Relaxed point defects in Ti3SiC2 (P63/mmc)

Each is one defect in a periodic cell, named by the atoms that it adds and removes. Nearby atoms may have rearranged, and its site needn't be the most stable one. Unless it was free, the lattice is the bulk crystal's, which may come from another functional.

Br in place of one C atom (BrC35Si18Ti54), relaxed in r2SCAN:
108
Lattice="-9.2022 0 0 4.6011 -7.9694 0 0 0 17.6797" pbc="T T T"
Ti -1.538 -7.967 0.01
Ti 1.538 -7.967 0.01
Ti 0 -5.311 0.015
Ti -4.601 -2.662 0.01
Ti -1.532 -2.657 0.015
Ti 1.532 -2.657 0.015
C -3.069 -7.083 1.276
C 0 -7.082 1.285
C 3.069 -7.083 1.276
C -4.601 -4.429 1.276
C -1.535 -4.428 1.285
C 1.535 -4.428 1.285
C -6.136 -1.772 1.285
C -3.066 -1.772 1.285
C 0 -1.77 1.285
Ti -4.601 -6.198 2.376
Ti -1.537 -6.198 2.386
Ti 1.537 -6.198 2.386
Ti -6.134 -3.545 2.386
Ti -3.069 -3.545 2.386
Ti 0 -3.542 2.398
Ti -7.671 -0.883 2.386
Ti -4.601 -0.885 2.384
Ti -1.531 -0.883 2.386
Si -4.601 -7.949 4.409
Si -6.117 -5.323 4.409
Si -3.085 -5.323 4.409
Si 0 -5.329 4.408
Si -7.655 -2.648 4.408
Si -4.601 -2.645 4.404
Si -1.548 -2.648 4.408
Si -6.125 -0.005 4.404
Si -3.077 -0.005 4.404
Ti -4.601 -6.198 6.443
Ti -1.525 -6.212 6.411
Ti 1.525 -6.212 6.411
Ti -6.128 -3.527 6.411
Ti -3.075 -3.527 6.411
Ti 0 -3.542 6.394
Ti -7.652 -0.887 6.411
Ti -4.601 -0.885 6.441
Ti -1.55 -0.887 6.411
C -3.062 -7.087 7.546
C 0 -7.087 7.543
C 3.062 -7.087 7.546
C -4.601 -4.422 7.546
C -1.514 -4.416 7.514
C 1.514 -4.416 7.514
C -6.132 -1.77 7.543
C -3.07 -1.77 7.543
C 0 -1.793 7.514
Ti -2.929 -5.233 8.736
Ti 2.929 -5.233 8.736
Ti 0 -0.16 8.736
Ti 0 -5.318 8.822
Ti -7.664 -2.654 8.822
Ti -4.601 -2.652 8.83
Ti -1.538 -2.654 8.822
Ti -6.131 -0.002 8.83
Ti -3.071 -0.002 8.83
C -1.526 -6.195 10.117
C 1.526 -6.195 10.117
C -6.142 -3.537 10.117
C -3.06 -3.537 10.117
C 0 -3.542 10.103
C -7.668 -0.894 10.117
C -4.601 -0.885 10.098
C -1.534 -0.894 10.117
Br -4.601 -6.198 10.195
Ti 0 -7.083 11.22
Ti -1.518 -4.418 11.224
Ti 1.518 -4.418 11.224
Ti -6.135 -1.771 11.22
Ti -3.067 -1.771 11.22
Ti 0 -1.79 11.224
Ti -2.865 -7.201 11.432
Ti 2.865 -7.201 11.432
Ti -4.601 -4.194 11.432
Si -2.998 -5.273 13.291
Si 0 -5.277 13.27
Si 2.998 -5.273 13.291
Si -1.502 -2.674 13.27
Si 1.502 -2.674 13.27
Si -4.601 -2.464 13.3
Si -5.968 -0.096 13.3
Si -3.234 -0.096 13.3
Si 0 -0.081 13.291
Ti -3.053 -7.092 15.261
Ti 0 -7.081 15.331
Ti 3.053 -7.092 15.261
Ti -4.601 -4.411 15.261
Ti -1.526 -4.423 15.316
Ti 1.526 -4.423 15.316
Ti -6.137 -1.772 15.331
Ti -3.065 -1.772 15.331
Ti 0 -1.78 15.316
C -4.601 -6.198 16.364
C -1.538 -6.199 16.407
C 1.538 -6.199 16.407
C -6.132 -3.545 16.407
C -3.07 -3.545 16.407
C 0 -3.542 16.428
C -7.67 -0.881 16.407
C -4.601 -0.885 16.433
C -1.533 -0.881 16.407
Ti -4.601 -7.963 17.671
Ti -6.129 -5.316 17.671
Ti -3.073 -5.316 17.671
